Relaxed point defects in LaSiTe3 (P21/c)

Each is one defect in a periodic cell, named by the atoms that it adds and removes. Nearby atoms may have rearranged, and its site needn't be the most stable one. Unless it was free, the lattice is the bulk crystal's, which may come from another functional.

One interstitial Te atom (La12Si12Te37, charge -4), relaxed in r2SCAN+rVV10:
61
Lattice="-7.3719 8.4624 0.0007 -7.6982 0 -10.2878 -7.0456 -8.4624 10.2893" pbc="T T T"
Te -10.083 2.581 -9.636
La -10.867 5.327 -7.808
Te -13.722 3.607 -7.557
Te -13.52 6.961 -7.643
La -7.706 1.063 -7.521
Te -8.759 -1.549 -5.676
Si -11.792 0.793 -5.704
Te -10.126 2.668 -5.712
Si -10.87 7.896 -4.866
Te -12.387 -2.748 -4.481
Si -10.781 -0.819 -4.4
Te -13.789 1.588 -4.424
Te -6.481 1.626 -4.362
Te -12.287 5.817 -4.44
Te -15.715 4.542 -2.93
Te -8.465 4.484 -2.766
La -7.102 -0.893 -2.604
Te -2.826 0.278 -2.557
La -11.429 3.258 -2.551
La -11.343 -5.261 -2.546
La -14.455 -1.11 -2.516
Te -17.393 0.229 -2.24
Te -10.198 0.261 -2.228
Te -11.991 -2.605 -0.71
Si -15.175 3.595 -0.71
Te -13.457 -7.106 -0.608
Si -15.108 -5.21 -0.647
Te -13.66 1.598 -0.616
Te -6.275 1.626 -0.567
Te -12.127 5.956 -0.636
Si -7.816 3.628 -0.496
Te -9.851 -5.436 0.539
Si -13.888 -3.654 0.536
Te -8.712 6.999 0.513
Si -6.732 -3.339 0.622
Te -15.477 -1.768 0.625
Te -8.418 -1.495 0.629
Te -9.902 2.745 0.634
Si -6.766 5.27 0.845
Te -17.833 -0.037 1.669
Te -11.902 -0.13 2.316
Te -4.667 -0.216 2.379
La -15.035 1.039 2.517
La -7.671 1.039 2.581
La -10.664 5.361 2.551
La -10.549 -3.071 2.653
Te -13.437 -4.457 2.84
Te -6.272 -4.418 2.812
Si -11.678 -7.588 3.827
Te -9.884 -5.739 4.449
Si -11.392 0.871 4.534
Te -9.756 2.773 4.533
Te -8.279 -1.575 4.619
Te -15.699 -1.53 4.577
Te -11.99 -2.572 5.747
Si -10.307 -0.717 5.827
Te -13.405 1.659 5.787
Te -8.083 -4.109 7.488
La -11.21 -5.306 7.593
La -14.283 -1.055 7.695
Te -11.908 -2.71 9.493

One interstitial Te atom (La12Si12Te37, charge +1, atomic moments summing to 0.6 μB), relaxed in r2SCAN+rVV10:
61
Lattice="-7.3719 8.4624 0.0007 -7.6982 0 -10.2878 -7.0456 -8.4624 10.2893" pbc="T T T"
Te -10.211 2.671 -9.743
La -8.153 1.054 -7.756
La -10.945 5.198 -7.703
Te -12.756 7.892 -7.527
Te -13.958 4.029 -7.395
Si -11.741 0.856 -5.757
Te -8.665 -1.545 -5.739
Te -10.09 2.741 -5.725
Te -12.358 -2.585 -4.609
Si -10.672 -0.737 -4.484
Te -13.762 1.637 -4.502
Te -6.397 1.689 -4.37
Te -12.325 5.729 -4.377
Si -10.661 7.598 -4.401
Te -15.815 4.503 -2.954
La -11.592 -5.189 -2.777
Te -8.449 4.416 -2.805
La -14.585 -1.04 -2.619
La -7.15 -1.007 -2.529
La -11.439 3.175 -2.467
Te -17.504 0.301 -2.382
Te -10.161 0.213 -2.246
Te -2.704 0.209 -2.241
Si -15.154 -5.143 -0.688
Te -12.195 -2.525 -0.741
Si -15.225 3.562 -0.74
Te -13.564 -7.07 -0.649
Te -13.798 1.537 -0.588
Te -6.219 1.54 -0.567
Si -7.875 3.412 -0.605
Te -12.158 5.872 -0.571
Te -10.191 -5.177 0.253
Si -14.015 -3.614 0.599
Te -15.678 -1.744 0.647
Te -8.471 6.853 0.636
Si -6.81 -3.393 0.664
Te -8.45 -1.511 0.684
Te -9.893 2.623 0.65
Si -6.788 5.005 0.66
Te -17.666 0.664 1.077
Te -11.871 -0.216 2.199
Te -4.486 -0.131 2.289
La -7.515 1.074 2.602
La -10.71 5.286 2.559
La -10.617 -3.091 2.739
La -14.838 0.889 2.67
Te -13.503 -4.617 2.819
Te -6.344 -4.492 2.845
Te -9.809 -5.883 4.427
Si -11.404 0.788 4.431
Te -9.795 2.711 4.488
Te -15.74 -1.706 4.556
Te -8.268 -1.584 4.552
Si -11.486 -7.708 4.708
Si -10.323 -0.772 5.739
Te -13.455 1.486 5.705
Te -11.947 -2.692 5.793
Te -7.959 -4.123 7.379
La -14.187 -1.12 7.712
La -11.026 -5.268 7.753
Te -11.83 -2.614 9.692

One interstitial Te atom (La12Si12Te37, charge +3, atomic moments summing to 0.6 μB), loosely relaxed in r2SCAN+rVV10:
61
Lattice="-7.3719 8.4624 0.0007 -7.6982 0 -10.2878 -7.0456 -8.4624 10.2893" pbc="T T T"
Te -10.33 2.722 -9.702
La -8.138 1.033 -7.736
La -10.815 5.163 -7.492
Te -13.881 4.014 -7.439
Te -8.658 -1.622 -5.763
Si -11.765 0.765 -5.778
Te -10.069 2.614 -5.66
Te -12.342 -2.697 -4.603
Si -10.676 -0.824 -4.518
Te -13.759 1.608 -4.527
Te -6.419 1.62 -4.516
Te -12.316 5.729 -4.454
Si -10.703 7.638 -4.414
Te -15.863 4.426 -2.862
Te -8.404 4.446 -2.86
La -11.529 -5.188 -2.708
La -7.215 -1.042 -2.581
Te -17.134 0.495 -2.617
La -14.219 -1.037 -2.543
La -11.388 3.18 -2.519
Te -10.263 0.132 -2.262
Te -2.861 0.206 -2.2
Te -13.735 -6.884 -0.72
Si -15.367 -4.929 -0.653
Te -6.243 1.546 -0.657
Si -15.259 3.417 -0.683
Si -7.845 3.452 -0.652
Te -13.591 1.577 -0.578
Te -12.247 5.824 -0.631
Te -12.104 -2.723 -0.546
Te -18.415 -0.014 -0.024
Si -6.881 -3.427 0.647
Te -8.493 -1.532 0.628
Te -9.853 2.646 0.615
Te -8.492 6.902 0.598
Si -14.135 -3.514 0.676
Si -6.828 5.053 0.696
Te -9.832 -5.853 0.764
Te -15.741 -1.538 0.776
Te -11.876 -0.193 2.232
Te -4.515 -0.17 2.256
La -10.684 5.282 2.505
La -10.689 -3.158 2.631
Te -19.645 -0.517 2.611
La -7.531 1.044 2.555
La -14.79 1.064 2.678
Te -13.697 -4.529 2.899
Te -6.318 -4.402 2.861
Si -11.384 0.855 4.436
Te -9.762 -5.808 4.52
Te -8.306 -1.623 4.488
Te -9.749 2.741 4.455
Si -11.422 -7.656 4.615
Te -15.7 -1.554 4.609
Si -10.331 -0.795 5.663
Te -13.409 1.618 5.722
Te -12.001 -2.628 5.766
Te -8.119 -3.881 7.429
La -11.075 -5.296 7.644
La -14.345 -1.011 7.637
Te -11.956 -2.611 9.497

One interstitial Te atom (La12Si12Te37, charge -1, atomic moments summing to 0.6 μB), relaxed in r2SCAN+rVV10:
61
Lattice="-7.3719 8.4624 0.0007 -7.6982 0 -10.2878 -7.0456 -8.4624 10.2893" pbc="T T T"
Te -10.252 2.605 -9.691
La -8.002 0.942 -7.723
La -11.042 5.233 -7.725
Te -13.996 3.99 -7.483
Si -11.774 0.774 -5.764
Te -10.138 2.665 -5.776
Te -8.669 -1.646 -5.724
Te -12.333 -2.685 -4.528
Si -10.678 -0.807 -4.48
Te -13.774 1.58 -4.5
Te -6.488 1.595 -4.487
Te -12.443 5.687 -4.481
Si -10.852 7.615 -4.42
Te -8.426 4.472 -2.948
Te -15.796 4.411 -2.781
La -11.464 -5.275 -2.596
La -14.57 -1.116 -2.601
La -7.145 -1.078 -2.529
La -11.435 3.151 -2.549
Te -10.13 0.184 -2.257
Te -17.479 0.257 -2.34
Te -2.844 0.168 -2.246
Te -13.647 -6.994 -0.686
Si -15.259 -5.08 -0.659
Te -12.245 -2.652 -0.676
Si -7.807 3.525 -0.743
Te -13.638 1.412 -0.575
Te -6.277 1.55 -0.629
Si -15.247 3.343 -0.603
Te -12.158 5.791 -0.631
Te -16.031 -1.72 0.499
Te -9.832 2.863 0.521
Te -10.001 -5.774 0.565
Si -6.78 5.065 0.613
Te -8.485 6.886 0.614
Si -6.735 -3.57 0.662
Si -14.222 -3.477 0.65
Te -8.349 -1.681 0.663
Te -10.899 0.195 2.03
Te -19.359 -0.237 2.335
Te -4.6 -0.22 2.303
La -15.291 0.976 2.511
La -10.77 -3.09 2.565
La -7.65 1.017 2.572
La -10.691 5.292 2.596
Te -13.688 -4.691 2.796
Te -13.258 -1.272 2.791
Te -6.23 -4.633 2.853
Si -11.228 0.875 4.435
Te -9.882 -5.793 4.541
Si -11.526 -7.689 4.565
Te -8.251 -1.685 4.56
Te -15.875 -1.589 4.584
Te -9.656 2.812 4.607
Te -13.35 1.532 5.638
Si -10.274 -0.802 5.739
Te -11.918 -2.704 5.89
Te -8.069 -4.131 7.38
La -14.225 -1.031 7.643
La -11.088 -5.29 7.759
Te -11.849 -2.56 9.64

One interstitial Te atom (La12Si12Te37, charge -3, atomic moments summing to 0.5 μB), loosely relaxed in r2SCAN+rVV10:
61
Lattice="-7.3719 8.4624 0.0007 -7.6982 0 -10.2878 -7.0456 -8.4624 10.2893" pbc="T T T"
Te -10.142 2.612 -9.676
La -10.914 5.325 -7.782
La -7.839 1.057 -7.644
Te -13.727 3.596 -7.564
Te -13.556 6.986 -7.65
Te -8.755 -1.547 -5.707
Si -11.794 0.79 -5.721
Te -10.122 2.663 -5.741
Si -10.752 7.813 -4.763
Te -12.386 -2.742 -4.481
Te -6.396 1.607 -4.494
Te -12.261 5.797 -4.452
Si -10.778 -0.819 -4.416
Te -13.783 1.614 -4.445
Te -15.73 4.531 -2.936
Te -8.424 4.446 -2.809
La -7.116 -0.935 -2.631
La -11.357 -5.251 -2.549
La -14.464 -1.067 -2.531
Te -2.802 0.286 -2.489
La -11.407 3.241 -2.548
Te -17.415 0.242 -2.234
Te -10.179 0.249 -2.243
Te -12.037 -2.588 -0.694
Si -15.179 3.586 -0.713
Te -12.156 5.947 -0.66
Te -13.489 -7.066 -0.596
Si -15.138 -5.164 -0.639
Te -13.644 1.605 -0.615
Te -6.275 1.614 -0.648
Si -7.816 3.614 -0.519
Te -9.858 -5.455 0.533
Te -8.699 6.964 0.494
Si -13.94 -3.605 0.57
Si -6.749 -3.341 0.622
Te -15.542 -1.712 0.636
Te -8.43 -1.493 0.614
Te -9.902 2.737 0.621
Si -6.768 5.244 0.84
Te -17.908 -0.012 1.779
Te -11.892 -0.138 2.312
Te -4.672 -0.22 2.362
La -15.003 1.057 2.543
La -10.671 5.347 2.547
La -10.561 -3.079 2.642
La -7.679 1.032 2.565
Te -13.462 -4.503 2.837
Te -6.277 -4.4 2.819
Si -11.537 -7.608 4.05
Te -9.823 -5.724 4.504
Si -11.396 0.867 4.535
Te -9.756 2.764 4.522
Te -15.635 -1.565 4.58
Te -8.283 -1.564 4.609
Te -11.973 -2.586 5.752
Si -10.309 -0.716 5.831
Te -13.41 1.656 5.79
Te -8.074 -4.074 7.486
La -11.16 -5.269 7.639
La -14.259 -1.063 7.7
Te -11.894 -2.667 9.529

One interstitial Te atom (La12Si12Te37, charge -5, atomic moments summing to 0.5 μB), loosely relaxed in r2SCAN+rVV10:
61
Lattice="-7.3719 8.4624 0.0007 -7.6982 0 -10.2878 -7.0456 -8.4624 10.2893" pbc="T T T"
Te -10.081 2.615 -9.624
La -10.854 5.333 -7.778
Te -13.571 3.525 -7.579
Te -13.523 6.947 -7.558
La -7.7 1.047 -7.524
Te -8.774 -1.565 -5.693
Si -11.813 0.791 -5.708
Te -10.117 2.642 -5.698
Si -10.9 7.92 -4.883
Te -12.398 -2.767 -4.481
Si -10.802 -0.832 -4.412
Te -13.792 1.586 -4.399
Te -6.47 1.606 -4.364
Te -12.273 5.807 -4.414
Te -15.737 4.542 -2.934
Te -8.468 4.464 -2.809
La -7.115 -0.913 -2.614
Te -2.843 0.294 -2.56
La -11.351 -5.265 -2.54
La -14.449 -1.114 -2.51
La -11.411 3.25 -2.536
Te -17.394 0.227 -2.24
Te -10.214 0.238 -2.235
Te -11.986 -2.6 -0.707
Si -15.177 3.603 -0.714
Te -13.455 -7.101 -0.596
Si -15.1 -5.197 -0.632
Te -13.668 1.601 -0.61
Te -6.284 1.587 -0.612
Te -12.14 5.962 -0.64
Si -7.801 3.624 -0.526
Te -9.847 -5.432 0.549
Te -8.692 7.111 0.496
Si -13.878 -3.644 0.555
Si -6.734 -3.334 0.626
Te -15.475 -1.758 0.642
Te -9.901 2.731 0.609
Te -8.41 -1.479 0.651
Si -6.799 5.26 0.871
Te -17.865 -0.043 1.631
Te -11.927 -0.135 2.324
Te -4.675 -0.25 2.386
La -15.067 1.053 2.519
La -10.612 5.365 2.5
La -7.619 1.09 2.573
La -10.552 -3.069 2.67
Te -13.403 -4.499 2.834
Te -6.231 -4.419 2.804
Si -11.734 -7.599 3.798
Te -9.896 -5.727 4.448
Si -11.389 0.877 4.53
Te -9.753 2.78 4.511
Te -15.706 -1.507 4.583
Te -8.271 -1.549 4.613
Te -11.997 -2.561 5.747
Si -10.305 -0.713 5.823
Te -13.397 1.665 5.793
Te -8.088 -4.103 7.5
La -11.218 -5.288 7.599
La -14.31 -1.057 7.721
Te -11.943 -2.702 9.498

La in place of one Si atom (La13Si11Te36, charge +1), loosely relaxed in r2SCAN+rVV10:
60
Lattice="-7.3719 8.4624 0.0007 -7.6982 0 -10.2878 -7.0456 -8.4624 10.2893" pbc="T T T"
Te -10.148 2.538 -9.465
La -11 5.412 -7.727
La -7.885 0.987 -7.56
Te -13.932 4.058 -7.386
Si -11.727 0.804 -5.773
Te -10.119 2.745 -5.828
Te -8.668 -1.693 -5.728
Si -10.591 7.756 -4.595
Te -12.332 -2.648 -4.509
Si -10.646 -0.783 -4.485
Te -6.464 1.375 -4.476
Te -13.714 1.629 -4.489
Te -12.227 5.881 -4.422
Te -15.701 4.404 -2.873
Te -8.269 4.404 -2.851
La -11.346 -5.18 -2.583
La -11.382 3.209 -2.562
La -7.176 -1.11 -2.47
La -14.479 -0.989 -2.531
Te -17.497 0.242 -2.282
Te -10.064 0.301 -2.318
Te -2.864 0.303 -2.207
Te -12.017 -2.559 -0.774
Te -13.689 -6.956 -0.686
Te -13.591 1.576 -0.618
Te -6.215 1.556 -0.564
Si -7.856 3.444 -0.576
Si -15.25 3.45 -0.619
Te -12.162 5.821 -0.578
La -14.514 -3.917 0.326
Te -9.92 -5.774 0.62
Te -9.893 2.646 0.629
Te -8.456 6.926 0.645
Si -6.833 -3.413 0.681
Te -8.457 -1.511 0.668
Te -15.957 -1.291 0.695
Si -6.796 5.057 0.687
Te -4.623 -0.232 2.337
Te -19.327 -0.12 2.266
Te -11.954 -0.138 2.279
La -10.738 -3.15 2.52
La -14.962 1.092 2.572
La -7.564 1.066 2.635
La -10.691 5.284 2.584
Te -6.313 -4.415 2.897
Te -13.474 -4.651 3.049
Si -11.436 -7.585 4.484
Te -15.618 -1.57 4.548
Si -11.413 0.873 4.482
Te -9.76 2.751 4.516
Te -9.823 -5.688 4.57
Te -8.303 -1.596 4.594
Te -12.031 -2.514 5.682
Si -10.304 -0.683 5.77
Te -13.412 1.651 5.798
La -11.572 -5.121 7.516
Te -8.343 -4.111 7.518
La -14.127 -1.079 7.704
Si -8.321 -6.2 8.867
Te -11.83 -2.612 9.686

La in place of one Si atom (La13Si11Te36, charge +3), loosely relaxed in r2SCAN+rVV10:
60
Lattice="-7.3719 8.4624 0.0007 -7.6982 0 -10.2878 -7.0456 -8.4624 10.2893" pbc="T T T"
Te -10.101 2.575 -9.441
La -11.033 5.402 -7.733
La -7.84 0.978 -7.594
Te -13.986 4.084 -7.352
Te -8.744 -1.751 -5.755
Si -11.752 0.865 -5.759
Te -10.093 2.753 -5.849
Si -10.588 7.707 -4.607
Si -10.588 -0.664 -4.49
Te -6.478 1.349 -4.534
Te -13.711 1.733 -4.46
Te -12.23 5.838 -4.421
Te -12.444 -2.482 -4.054
Te -8.221 4.365 -2.858
Te -15.77 4.434 -2.834
La -11.331 -5.35 -2.639
La -11.336 3.224 -2.551
La -7.101 -1.123 -2.467
La -14.802 -0.75 -2.451
Te -9.944 0.347 -2.328
Te -17.805 0.128 -2.201
Te -2.852 0.281 -2.218
Te -12.092 -2.42 -1.297
Te -13.727 -6.921 -0.718
Te -13.59 1.651 -0.576
Si -7.817 3.393 -0.587
Si -15.27 3.508 -0.566
Te -12.15 5.824 -0.564
Te -6.154 1.52 -0.529
La -14.507 -3.904 0.276
Te -9.985 -5.683 0.614
Te -9.87 2.552 0.585
Te -8.415 6.944 0.575
Si -6.82 -3.364 0.736
Te -8.49 -1.501 0.712
Te -15.925 -1.266 0.687
Si -6.807 5.024 0.689
Te -11.95 -0.259 2.233
Te -19.291 -0.126 2.221
Te -4.646 -0.338 2.438
La -10.559 5.213 2.389
La -14.925 1.105 2.586
La -7.541 1.094 2.644
La -10.465 -3.213 2.792
Te -13.274 -4.68 2.889
Te -6.242 -4.347 2.967
Si -11.453 0.841 4.419
Si -11.432 -7.641 4.465
Te -15.617 -1.601 4.519
Te -9.828 2.757 4.496
Te -9.751 -5.797 4.664
Te -8.264 -1.482 4.71
Te -12.066 -2.576 5.643
Si -10.398 -0.703 5.765
Te -13.435 1.627 5.751
La -11.606 -5.169 7.499
Te -8.384 -4.071 7.517
La -14.088 -1.097 7.702
Si -8.365 -6.176 8.835
Te -11.824 -2.704 9.703

La in place of one Si atom (La13Si11Te36, charge -1), loosely relaxed in r2SCAN+rVV10:
60
Lattice="-7.3719 8.4624 0.0007 -7.6982 0 -10.2878 -7.0456 -8.4624 10.2893" pbc="T T T"
Te -10.283 2.734 -9.714
La -8.038 1.097 -7.906
La -11.127 5.263 -7.794
Te -14.09 4.044 -7.413
Te -8.65 -1.517 -5.795
Si -11.71 0.876 -5.792
Te -10.041 2.758 -5.811
Te -12.333 -2.607 -4.574
Si -10.656 -0.742 -4.526
Te -13.725 1.652 -4.521
Te -12.338 5.694 -4.476
Si -10.729 7.595 -4.493
Te -6.297 1.552 -4.292
Te -15.879 4.442 -2.915
Te -8.397 4.482 -2.866
La -11.591 -5.186 -2.597
La -11.361 3.185 -2.554
La -14.557 -1.06 -2.499
La -7.156 -1.074 -2.549
Te -17.625 0.277 -2.403
Te -2.715 0.134 -2.307
Te -10.117 0.23 -2.304
Te -13.722 -6.839 -0.699
Te -12.271 -2.674 -0.735
Si -7.902 3.422 -0.669
Si -15.304 3.451 -0.708
Te -6.272 1.53 -0.567
Te -13.628 1.593 -0.647
Te -12.175 5.838 -0.6
Si -15.033 -4.596 -0.303
Te -9.957 -5.784 0.548
Te -16.291 -1.221 0.516
Si -6.864 -3.418 0.58
Te -8.49 -1.521 0.621
Te -9.912 2.645 0.61
Si -6.865 5.013 0.629
Te -8.509 6.886 0.581
La -14.023 -2.66 1.845
Te -11.894 -0.251 2.171
Te -4.544 -0.158 2.286
Te -19.535 -0.341 2.401
La -15.067 1.132 2.476
La -7.555 1.061 2.58
La -10.691 5.311 2.57
La -10.284 -3.361 2.718
Te -12.919 -5.205 2.825
Te -6.407 -4.388 2.835
Si -11.479 0.799 4.418
Te -9.832 2.683 4.449
Si -11.497 -7.74 4.54
Te -15.696 -1.61 4.511
Te -9.694 -5.962 4.629
Te -8.267 -1.512 4.606
Te -11.974 -2.737 5.692
Si -10.401 -0.78 5.702
Te -13.481 1.602 5.665
Te -8.053 -4 7.58
La -14.114 -0.984 7.72
La -10.982 -5.299 7.833
Te -11.916 -2.622 9.659

La in place of one Si atom (La13Si11Te36, charge -3), relaxed in r2SCAN+rVV10:
60
Lattice="-7.3719 8.4624 0.0007 -7.6982 0 -10.2878 -7.0456 -8.4624 10.2893" pbc="T T T"
Te -10.362 2.749 -9.432
La -11.008 5.363 -7.719
La -7.98 1.166 -7.579
Te -14.02 4.087 -7.435
Te -8.617 -1.561 -5.719
Si -11.728 0.85 -5.743
Te -10.133 2.782 -5.678
Te -12.252 -2.615 -4.51
Si -10.607 -0.727 -4.473
Te -13.752 1.633 -4.492
Te -12.386 5.708 -4.499
Si -10.794 7.638 -4.464
Te -6.38 1.623 -4.328
Te -15.784 4.501 -2.791
Te -8.473 4.521 -2.823
La -11.445 -5.225 -2.557
La -14.349 -0.979 -2.487
La -6.987 -1.007 -2.453
La -11.414 3.191 -2.521
Te -17.371 0.273 -2.384
Te -10.045 0.273 -2.268
Te -3.202 -0.066 -2.114
Te -13.627 -6.971 -0.643
Te -12.097 -2.689 -0.65
Te -13.622 1.616 -0.563
Te -6.253 1.661 -0.56
Si -15.324 3.453 -0.58
Si -7.9 3.531 -0.619
Te -12.214 5.743 -0.504
La -14.799 -4.134 0.053
Te -8.442 -1.524 0.65
Te -9.902 2.687 0.641
Si -6.82 5.13 0.644
Te -9.955 -5.849 0.66
Si -6.874 -3.465 0.748
Te -15.916 -1.344 0.737
Te -8.481 7.002 0.688
Te -11.922 -0.193 2.217
Te -19.467 -0.151 2.39
Te -4.608 -0.208 2.359
La -10.825 -3.208 2.541
La -14.951 1.025 2.615
La -7.584 1.103 2.565
La -10.644 5.311 2.616
Te -13.634 -4.512 2.924
Te -6.272 -4.461 2.943
Te -8.32 -1.541 4.384
Si -11.324 0.826 4.41
Te -9.711 2.757 4.502
Si -11.504 -7.626 4.597
Te -9.77 -5.813 4.589
Te -15.766 -1.565 4.602
Si -10.277 -0.76 5.719
Te -13.352 1.567 5.712
Te -11.902 -2.663 5.838
Te -7.826 -3.845 7.213
La -14.285 -0.908 7.628
Si -7.932 -6.412 8.046
La -10.704 -5.276 7.978
Te -11.88 -2.516 9.666

La in place of one Si atom (La13Si11Te36, charge +2, atomic moments summing to 0.6 μB), loosely relaxed in r2SCAN+rVV10:
60
Lattice="-7.3719 8.4624 0.0007 -7.6982 0 -10.2878 -7.0456 -8.4624 10.2893" pbc="T T T"
Te -10.116 2.562 -9.447
La -11.016 5.408 -7.729
La -7.862 0.978 -7.574
Te -13.953 4.076 -7.365
Si -11.728 0.847 -5.761
Te -10.091 2.757 -5.834
Te -8.706 -1.719 -5.743
Si -10.588 7.721 -4.6
Si -10.624 -0.727 -4.484
Te -6.471 1.36 -4.503
Te -13.707 1.694 -4.478
Te -12.224 5.848 -4.411
Te -12.389 -2.557 -4.315
Te -15.746 4.414 -2.852
Te -8.234 4.378 -2.852
La -11.352 -5.264 -2.622
La -11.344 3.21 -2.552
La -7.141 -1.13 -2.478
La -14.653 -0.868 -2.509
Te -9.999 0.32 -2.317
Te -17.662 0.193 -2.234
Te -2.858 0.289 -2.214
Te -12.085 -2.482 -1.069
Te -13.71 -6.939 -0.705
Te -6.187 1.535 -0.552
Te -13.591 1.615 -0.598
Si -7.834 3.418 -0.575
Si -15.265 3.476 -0.591
Te -12.154 5.823 -0.566
La -14.491 -3.902 0.305
Te -9.959 -5.728 0.619
Te -9.882 2.609 0.615
Te -8.44 6.929 0.616
Si -6.827 -3.388 0.704
Te -8.477 -1.507 0.691
Te -15.942 -1.282 0.685
Si -6.798 5.042 0.692
Te -19.315 -0.132 2.249
Te -11.957 -0.211 2.252
Te -4.618 -0.269 2.383
La -10.635 5.252 2.5
La -14.945 1.096 2.57
La -7.541 1.091 2.636
La -10.587 -3.183 2.679
Te -6.286 -4.378 2.933
Te -13.344 -4.687 2.963
Si -11.438 0.856 4.445
Si -11.434 -7.622 4.478
Te -15.614 -1.59 4.528
Te -9.794 2.753 4.504
Te -9.787 -5.748 4.628
Te -8.287 -1.53 4.655
Te -12.049 -2.543 5.663
Si -10.358 -0.686 5.773
Te -13.43 1.636 5.764
La -11.597 -5.143 7.51
Te -8.371 -4.089 7.525
La -14.111 -1.092 7.704
Si -8.344 -6.185 8.855
Te -11.828 -2.653 9.695

La in place of one Si atom (La13Si11Te36, charge -2, atomic moments summing to 0.5 μB), relaxed in r2SCAN+rVV10:
60
Lattice="-7.3719 8.4624 0.0007 -7.6982 0 -10.2878 -7.0456 -8.4624 10.2893" pbc="T T T"
Te -10.243 2.715 -9.574
La -11.029 5.341 -7.774
La -7.967 1.145 -7.611
Te -14.025 4.077 -7.448
Si -11.73 0.838 -5.766
Te -8.63 -1.571 -5.734
Te -10.136 2.772 -5.746
Te -12.267 -2.633 -4.508
Si -10.621 -0.739 -4.485
Te -13.751 1.64 -4.518
Te -12.398 5.7 -4.534
Si -10.795 7.612 -4.49
Te -6.383 1.597 -4.335
Te -15.743 4.483 -2.801
Te -8.474 4.491 -2.839
La -11.372 -5.223 -2.546
La -6.99 -1.019 -2.459
La -14.315 -0.939 -2.486
La -11.437 3.201 -2.545
Te -17.361 0.257 -2.339
Te -10.041 0.295 -2.3
Te -3.195 -0.081 -2.146
Te -13.605 -6.926 -0.656
Te -12.029 -2.646 -0.673
Te -13.607 1.62 -0.553
Te -6.259 1.643 -0.561
Si -15.312 3.455 -0.572
Si -7.914 3.51 -0.625
Te -12.213 5.746 -0.507
La -14.663 -4.021 0.161
Te -9.907 2.67 0.646
Si -6.833 5.112 0.632
Te -9.952 -5.834 0.665
Te -8.449 -1.517 0.655
Te -15.93 -1.313 0.74
Te -8.479 6.996 0.667
Si -6.874 -3.454 0.752
Te -11.953 -0.187 2.281
Te -4.602 -0.206 2.334
Te -19.449 -0.157 2.368
La -10.784 -3.193 2.574
La -14.972 1.04 2.632
La -7.58 1.088 2.572
La -10.656 5.305 2.606
Te -13.583 -4.536 2.981
Te -6.286 -4.45 2.951
Te -8.329 -1.546 4.44
Si -11.335 0.819 4.466
Te -9.728 2.746 4.519
Si -11.501 -7.642 4.585
Te -9.781 -5.807 4.607
Te -15.762 -1.582 4.593
Te -13.382 1.588 5.749
Si -10.289 -0.768 5.774
Te -11.939 -2.653 5.85
Te -7.971 -3.786 7.356
La -14.326 -0.953 7.666
La -10.83 -5.301 7.9
Si -7.918 -6.324 8.048
Te -11.889 -2.541 9.649

La in place of one Te atom (La13Si12Te35, charge +1), loosely relaxed in r2SCAN+rVV10:
60
Lattice="-7.3719 8.4624 0.0007 -7.6982 0 -10.2878 -7.0456 -8.4624 10.2893" pbc="T T T"
Te -10.266 2.584 -9.592
La -11.014 5.262 -7.742
La -7.92 1.226 -7.577
Te -14.136 4.072 -7.271
Si -12.03 0.962 -6.184
Te -10.29 2.822 -5.679
Te -8.664 -1.306 -5.599
Si -10.956 -0.602 -4.738
Te -12.322 -2.733 -4.569
Te -14.007 1.357 -4.485
Si -10.65 7.805 -4.472
Te -6.422 1.754 -4.429
Te -12.426 6.102 -3.854
Te -15.72 4.446 -2.916
La -11.97 3.014 -2.816
Te -8.629 4.673 -2.749
La -11.325 -5.322 -2.615
La -14.569 -1.18 -2.55
La -7.644 -0.829 -2.503
Te -10.575 0.228 -2.371
Te -17.638 0.065 -2.317
Te -2.459 0.408 -2.35
La -10.986 6.27 -0.856
Te -12.229 -2.713 -0.656
Te -13.796 1.43 -0.656
Te -13.558 -6.871 -0.57
Si -15.292 -5.075 -0.595
Te -6.421 1.632 -0.551
Si -15.21 3.523 -0.623
Si -8.086 3.54 -0.586
Si -6.399 -3.365 0.313
Te -10.385 3.124 0.358
Te -9.904 -5.82 0.558
Si -14.239 -3.448 0.647
Te -15.886 -1.567 0.637
Te -8.347 -1.644 0.608
Si -6.857 4.995 0.74
Te -8.348 7.008 0.821
Te -4.585 -1.017 1.837
Te -11.974 -0.277 2.193
La -10.636 -3.219 2.481
Te -19.451 -0.252 2.453
La -14.929 1.092 2.53
Te -6.101 -4.507 2.585
La -7.097 0.787 2.707
Te -13.694 -4.332 2.903
La -10.245 5.07 3.021
Si -11.438 0.614 4.439
Te -9.778 -5.742 4.491
Te -8.342 -1.832 4.52
Te -15.815 -1.612 4.51
Te -9.63 2.327 4.488
Si -11.482 -7.558 4.571
Si -10.366 -0.967 5.736
Te -13.378 1.59 5.702
Te -12.045 -2.826 5.792
Te -8.122 -4.143 7.45
La -13.891 -0.98 7.743
La -11.129 -5.242 7.801
Te -11.86 -2.69 9.787
